Relaxed surfaces of CoGe (P213)

Miller indices refer to the conventional cell with roughly a = 4.6 Å. A slab's termination, or an adsorbate's site, needn't be the most stable one. Unless it was free, the lattice is the bulk crystal's, which may come from another functional.

A (110) slab with H added as an adsorbate (24 Co, 24 Ge and 1 H atoms), relaxed in RPBE with the first 24 atoms held:
49
Lattice="6.6081 0 0 0 9.3453 0 0 0 23.4602" pbc="T T F"
Ge 1.422 3.013 5.757
Ge 1.422 7.685 5.757
Ge 5.431 4.051 6.287
Ge 5.431 8.724 6.287
Co 0.878 0.625 6.482
Co 0.878 5.297 6.482
Co 5.075 1.78 7.159
Co 5.075 6.453 7.159
Co 3.245 3.939 7.253
Co 3.245 8.612 7.253
Ge 2.778 1.55 7.712
Ge 2.778 6.223 7.712
Co 0.758 2.964 8.098
Co 0.758 7.636 8.098
Ge 0.012 0.743 8.642
Ge 0.012 5.415 8.642
Ge 4.949 3.107 9.069
Ge 4.949 7.78 9.069
Ge 2.274 3.914 9.624
Ge 2.274 8.586 9.624
Co 4.191 0.657 9.654
Co 4.191 5.329 9.654
Co 1.645 1.689 10.375
Co 1.645 6.362 10.375
Co 0 4.036 10.597
Co 0.02 8.691 10.571
Ge 5.985 1.548 11.315
Co 4.068 2.979 11.288
Ge 5.997 6.294 11.345
Co 4.064 7.683 11.329
Ge 3.313 0.755 11.9
Ge 3.304 5.456 11.88
Ge 1.625 3.046 12.35
Ge 1.647 7.755 12.314
Co 0.852 0.603 12.883
Co 0.911 5.293 12.856
Ge 5.513 3.935 13.109
Ge 5.486 8.605 13.419
Co 5.004 1.706 13.637
Co 5.039 6.287 13.718
Co 3.218 4.093 13.762
Co 3.146 8.833 13.851
Co 0.714 2.82 14.529
Co 0.826 7.506 14.479
Ge 2.962 1.845 14.73
Ge 2.866 6.321 14.678
H 5.903 2.083 14.98
Ge 0.219 5.249 15.191
Ge 0.918 0.401 15.335

A (110) slab with H added as an adsorbate (24 Co, 24 Ge and 1 H atoms), relaxed in RPBE with the first 24 atoms held:
49
Lattice="6.6081 0 0 0 9.3453 0 0 0 23.4602" pbc="T T F"
Ge 1.422 3.013 5.757
Ge 1.422 7.685 5.757
Ge 5.431 4.051 6.287
Ge 5.431 8.724 6.287
Co 0.878 0.625 6.482
Co 0.878 5.297 6.482
Co 5.075 1.78 7.159
Co 5.075 6.453 7.159
Co 3.245 3.939 7.253
Co 3.245 8.612 7.253
Ge 2.778 1.55 7.712
Ge 2.778 6.223 7.712
Co 0.758 2.964 8.098
Co 0.758 7.636 8.098
Ge 0.012 0.743 8.642
Ge 0.012 5.415 8.642
Ge 4.949 3.107 9.069
Ge 4.949 7.78 9.069
Ge 2.274 3.914 9.624
Ge 2.274 8.586 9.624
Co 4.191 0.657 9.654
Co 4.191 5.329 9.654
Co 1.645 1.689 10.375
Co 1.645 6.362 10.375
Co 0.008 4.026 10.587
Co 0.006 8.697 10.59
Ge 5.991 1.575 11.335
Co 4.075 2.989 11.312
Ge 5.987 6.247 11.332
Co 4.068 7.66 11.298
Ge 3.306 0.767 11.883
Ge 3.308 5.443 11.889
Ge 1.636 3.084 12.315
Ge 1.635 7.751 12.323
Co 0.895 0.627 12.885
Co 0.89 5.313 12.874
Ge 5.477 3.897 13.244
Ge 5.49 8.551 13.211
Co 4.977 1.602 13.689
Co 5.001 6.276 13.703
Co 3.179 4.117 13.799
Co 3.191 8.78 13.784
Co 0.787 3.009 14.495
Co 0.766 7.611 14.519
Ge 2.802 1.698 14.655
Ge 2.825 6.386 14.668
Ge 0.096 0.818 15.177
Ge 0.206 5.36 15.213
H 0.541 8.578 15.832

A (110) slab with H added as an adsorbate (24 Co, 24 Ge and 1 H atoms), relaxed in RPBE with the first 24 atoms held:
49
Lattice="6.6081 0 0 0 9.3453 0 0 0 23.4602" pbc="T T F"
Ge 1.422 3.013 5.757
Ge 1.422 7.685 5.757
Ge 5.431 4.051 6.287
Ge 5.431 8.724 6.287
Co 0.878 0.625 6.482
Co 0.878 5.297 6.482
Co 5.075 1.78 7.159
Co 5.075 6.453 7.159
Co 3.245 3.939 7.253
Co 3.245 8.612 7.253
Ge 2.778 1.55 7.712
Ge 2.778 6.223 7.712
Co 0.758 2.964 8.098
Co 0.758 7.636 8.098
Ge 0.012 0.743 8.642
Ge 0.012 5.415 8.642
Ge 4.949 3.107 9.069
Ge 4.949 7.78 9.069
Ge 2.274 3.914 9.624
Ge 2.274 8.586 9.624
Co 4.191 0.657 9.654
Co 4.191 5.329 9.654
Co 1.645 1.689 10.375
Co 1.645 6.362 10.375
Co 0.011 4.02 10.583
Co 0.008 8.699 10.585
Ge 5.993 1.582 11.336
Co 4.066 3.007 11.343
Ge 5.99 6.242 11.331
Co 4.075 7.665 11.303
Ge 3.316 0.767 11.884
Ge 3.31 5.443 11.898
Ge 1.652 3.08 12.313
Ge 1.645 7.75 12.309
Co 0.914 0.629 12.855
Co 0.895 5.296 12.866
Ge 5.511 8.557 13.23
Ge 5.5 3.871 13.257
Co 5.038 1.588 13.706
Co 5.013 6.283 13.684
Co 3.21 8.772 13.78
Co 3.2 4.102 13.858
Co 0.815 2.961 14.479
Co 0.791 7.611 14.475
Ge 2.853 1.667 14.674
Ge 2.839 6.386 14.665
Ge 0.244 0.665 15.198
Ge 0.159 5.37 15.193
H 2.965 4.348 15.341

A (110) slab with S added as an adsorbate (24 Co, 24 Ge and 1 S atoms), relaxed in RPBE with the first 24 atoms held:
49
Lattice="6.6081 0 0 0 9.3453 0 0 0 23.4602" pbc="T T F"
Ge 1.422 3.013 5.757
Ge 1.422 7.685 5.757
Ge 5.431 4.051 6.287
Ge 5.431 8.724 6.287
Co 0.878 0.625 6.482
Co 0.878 5.297 6.482
Co 5.075 1.78 7.159
Co 5.075 6.453 7.159
Co 3.245 3.939 7.253
Co 3.245 8.612 7.253
Ge 2.778 1.55 7.712
Ge 2.778 6.223 7.712
Co 0.758 2.964 8.098
Co 0.758 7.636 8.098
Ge 0.012 0.743 8.642
Ge 0.012 5.415 8.642
Ge 4.949 3.107 9.069
Ge 4.949 7.78 9.069
Ge 2.274 3.914 9.624
Ge 2.274 8.586 9.624
Co 4.191 0.657 9.654
Co 4.191 5.329 9.654
Co 1.645 1.689 10.375
Co 1.645 6.362 10.375
Co 0.015 4.024 10.582
Co 6.607 8.707 10.584
Ge 5.997 1.631 11.337
Co 4.068 3.025 11.322
Co 4.093 7.612 11.314
Ge 6.007 6.202 11.361
Ge 3.303 0.799 11.872
Ge 3.312 5.429 11.906
Ge 1.641 3.097 12.294
Ge 1.646 7.732 12.311
Co 0.907 0.606 12.829
Co 0.879 5.302 12.996
Ge 5.497 8.626 13.064
Ge 5.514 3.939 13.437
Co 5.013 1.643 13.699
Co 3.229 8.758 13.739
Co 3.164 4.135 13.819
Co 5.042 6.383 13.81
Co 0.84 2.793 14.433
Co 0.698 7.739 14.501
Ge 2.845 1.588 14.668
Ge 2.84 6.527 14.714
Ge 0.158 0.668 15.171
Ge 1.197 4.754 15.574
S 6.1 6.466 15.716

A (110) slab with S added as an adsorbate (24 Co, 24 Ge and 1 S atoms), relaxed in RPBE with the first 24 atoms held:
49
Lattice="6.6081 0 0 0 9.3453 0 0 0 23.4602" pbc="T T F"
Ge 1.422 3.013 5.757
Ge 1.422 7.685 5.757
Ge 5.431 4.051 6.287
Ge 5.431 8.724 6.287
Co 0.878 0.625 6.482
Co 0.878 5.297 6.482
Co 5.075 1.78 7.159
Co 5.075 6.453 7.159
Co 3.245 3.939 7.253
Co 3.245 8.612 7.253
Ge 2.778 1.55 7.712
Ge 2.778 6.223 7.712
Co 0.758 2.964 8.098
Co 0.758 7.636 8.098
Ge 0.012 0.743 8.642
Ge 0.012 5.415 8.642
Ge 4.949 3.107 9.069
Ge 4.949 7.78 9.069
Ge 2.274 3.914 9.624
Ge 2.274 8.586 9.624
Co 4.191 0.657 9.654
Co 4.191 5.329 9.654
Co 1.645 1.689 10.375
Co 1.645 6.362 10.375
Co 0.004 4.035 10.592
Co 0.015 8.695 10.594
Ge 5.996 1.552 11.341
Co 4.081 2.974 11.303
Ge 5.995 6.272 11.324
Co 4.071 7.67 11.299
Ge 3.302 0.752 11.883
Ge 3.311 5.457 11.881
Ge 1.642 3.089 12.284
Ge 1.615 7.745 12.369
Co 0.904 5.33 12.872
Co 0.859 0.624 12.953
Ge 5.492 3.914 13.156
Ge 5.506 8.563 13.282
Co 4.95 1.654 13.675
Co 4.999 6.282 13.67
Co 3.2 4.07 13.757
Co 3.204 8.772 13.78
Co 0.8 3.061 14.458
Ge 2.771 1.695 14.623
Ge 2.839 6.297 14.647
Co 0.796 7.492 14.625
Ge 0.157 5.283 15.207
Ge 6.583 1.063 15.277
S 0.561 8.651 16.482

A (110) slab (24 Co and 24 Ge atoms), relaxed in RPBE with the first 24 atoms held:
48
Lattice="6.6081 0 0 0 9.3453 0 0 0 23.4602" pbc="T T F"
Ge 1.422 3.013 5.757
Ge 1.422 7.685 5.757
Ge 5.431 4.051 6.287
Ge 5.431 8.724 6.287
Co 0.878 0.625 6.482
Co 0.878 5.297 6.482
Co 5.075 1.78 7.159
Co 5.075 6.453 7.159
Co 3.245 3.939 7.253
Co 3.245 8.612 7.253
Ge 2.778 1.55 7.712
Ge 2.778 6.223 7.712
Co 0.758 2.964 8.098
Co 0.758 7.636 8.098
Ge 0.012 0.743 8.642
Ge 0.012 5.415 8.642
Ge 4.949 3.107 9.069
Ge 4.949 7.78 9.069
Ge 2.274 3.914 9.624
Ge 2.274 8.586 9.624
Co 4.191 0.657 9.654
Co 4.191 5.329 9.654
Co 1.645 1.689 10.375
Co 1.645 6.362 10.375
Co 0.007 4.028 10.583
Co 0.007 8.7 10.583
Ge 5.986 1.581 11.336
Co 4.07 2.995 11.306
Ge 5.986 6.251 11.339
Co 4.069 7.666 11.306
Ge 3.312 0.771 11.889
Ge 3.308 5.443 11.89
Ge 1.639 3.081 12.317
Ge 1.638 7.755 12.317
Co 0.891 0.63 12.864
Co 0.896 5.301 12.864
Ge 5.478 3.896 13.259
Ge 5.478 8.564 13.252
Co 5.011 1.61 13.704
Co 5.014 6.278 13.708
Co 3.182 4.117 13.802
Co 3.181 8.795 13.801
Co 0.77 2.97 14.477
Co 0.774 7.646 14.479
Ge 2.825 1.719 14.673
Ge 2.825 6.394 14.67
Ge 0.224 0.687 15.204
Ge 0.228 5.363 15.206
